Relaxed structures: ScNbN2

Superlattices of ScNbN2 and ScNbC2 were built with (0001) interfaces. Each has n planes of N and then n of C, and n was varied. Indices refer to the conventional cell of the ordered crystal (P63/mmc). Each stands free: its atoms and lattice relaxed, so the two kinds of layer share one in-plane lattice. The two pure crystals are given unstrained, in the same structure.

ScNbCN (P-6m2), 2 + 2 superlattice, relaxed in PBEsol (VASP):
{"group": "P-6m2", "cell": {"a": 3.108, "c": 10.585}, "sites": [["C", "2g", 0, 0, 0.3767], ["N", "2h", "1/3", "2/3", 0.1205], ["Nb", "1a", 0, 0, 0], ["Nb", "1d", "1/3", "2/3", 0.5], ["Sc", "2i", "2/3", "1/3", 0.2492]]}

ScNbCN (P-3m1), 4 + 4 superlattice, relaxed in PBEsol (VASP):
{"group": "P-3m1", "cell": {"a": 3.11, "c": 21.119}, "sites": [["C", "2d", "1/3", "2/3", 0.3117], ["C", "2d", "1/3", "2/3", 0.4341], ["N", "2d", "1/3", "2/3", 0.8168], ["N", "2d", "1/3", "2/3", 0.9386], ["Nb", "2d", "1/3", "2/3", 0.1233], ["Nb", "2d", "1/3", "2/3", 0.625], ["Sc", "1a", 0, 0, 0], ["Sc", "1b", 0, 0, 0.5], ["Sc", "2c", 0, 0, 0.249]]}

ScNbC2 (P63/mmc), relaxed in PBEsol (VASP):
{"group": "P6_3/mmc", "cell": {"a": 3.215, "c": 10.271}, "sites": [["C", "4f", "1/3", "2/3", 0.6319], ["Nb", "2c", "1/3", "2/3", 0.25], ["Sc", "2a", 0, 0, 0]]}
